Relaxed crystal structures

LiInTe2O8 (C2/c), relaxed in r2SCAN:
{"group": "C2/c", "cell": {"a": 9.589, "b": 11.463, "c": 5.07, "beta": 94.03}, "sites": [["Li", "4e", 0.5, 0.3367, 0.25], ["In", "4e", 0, 0.3229, 0.25], ["Te", "8f", 0.2458, 0.0806, 0.2467], ["O", "8f", 0.3583, 0.0518, 0.9368], ["O", "8f", 0.375, 0.1857, 0.3942], ["O", "8f", 0.3559, 0.5501, 0.9409], ["O", "8f", 0.3795, 0.6851, 0.4111]]}

InAsO4 (Pnma), relaxed in r2SCAN:
{"group": "Pnma", "cell": {"a": 9.323, "b": 6.963, "c": 4.948}, "sites": [["In", "4a", 0, 0, 0], ["As", "4c", 0.1797, 0.25, 0.4796], ["O", "4c", 0.1192, 0.25, 0.8051], ["O", "4c", 0.3628, 0.25, 0.4398], ["O", "8d", 0.127, 0.044, 0.3382]]}

ScIn(AsO4)2 (P21/c), relaxed in r2SCAN:
{"group": "P2_1/n", "cell": {"a": 4.959, "b": 9.284, "c": 6.897, "beta": 89.33}, "sites": [["Sc", "2a", 0, 0, 0], ["In", "2d", 0, 0, 0.5], ["As", "4e", 0.4801, 0.1795, 0.252], ["O", "4e", 0.8034, 0.1174, 0.2454], ["O", "4e", 0.4412, 0.3631, 0.2554], ["O", "4e", 0.3273, 0.1233, 0.0521], ["O", "4e", 0.3392, 0.1269, 0.4617]]}

NaInTe2O8 (P2/c), relaxed in r2SCAN:
{"group": "P2/c", "cell": {"a": 10.115, "b": 5.752, "c": 5.149, "beta": 93.34}, "sites": [["Na", "2e", 0, 0.158, 0.25], ["In", "2f", 0.5, 0.1772, 0.25], ["Te", "4g", 0.2541, 0.3375, 0.7531], ["O", "4g", 0.1427, 0.1265, 0.6099], ["O", "4g", 0.1643, 0.3969, 0.0692], ["O", "4g", 0.3672, 0.4068, 0.4449], ["O", "4g", 0.3871, 0.1285, 0.8974]]}

NaInTe2O8 (C2/m), relaxed in r2SCAN:
{"group": "C2/m", "cell": {"a": 11.087, "b": 6.092, "c": 4.883, "beta": 93.66}, "sites": [["Na", "2d", 0, 0.5, 0.5], ["In", "2a", 0, 0, 0], ["Te", "4e", 0.25, 0.25, 0], ["O", "4i", 0.1872, 0, 0.2247], ["O", "4i", 0.1908, 0.5, 0.2143], ["O", "8j", 0.8995, 0.2441, 0.2007]]}

InAlSb2O8 (C2/c), relaxed in r2SCAN:
{"group": "C2/c", "cell": {"a": 9.223, "b": 11.2, "c": 5.09, "beta": 91.85}, "sites": [["Al", "4e", 0.5, 0.321, 0.25], ["In", "4e", 0, 0.3421, 0.25], ["Sb", "8f", 0.2358, 0.0843, 0.2622], ["O", "8f", 0.3546, 0.0437, 0.9524], ["O", "8f", 0.3787, 0.1981, 0.3975], ["O", "8f", 0.3725, 0.5618, 0.9048], ["O", "8f", 0.3904, 0.6906, 0.4323]]}

InHf2TaO8 (C2/c), relaxed in r2SCAN:
{"group": "C2/c", "cell": {"a": 9.719, "b": 11.542, "c": 5.216, "beta": 89.65}, "sites": [["Ta", "4e", 0.5, 0.3346, 0.25], ["In", "4e", 0, 0.3429, 0.25], ["Hf", "8f", 0.2501, 0.0894, 0.2555], ["O", "8f", 0.3549, 0.0489, 0.932], ["O", "8f", 0.3847, 0.2005, 0.4106], ["O", "8f", 0.3712, 0.559, 0.9063], ["O", "8f", 0.39, 0.6911, 0.4376]]}
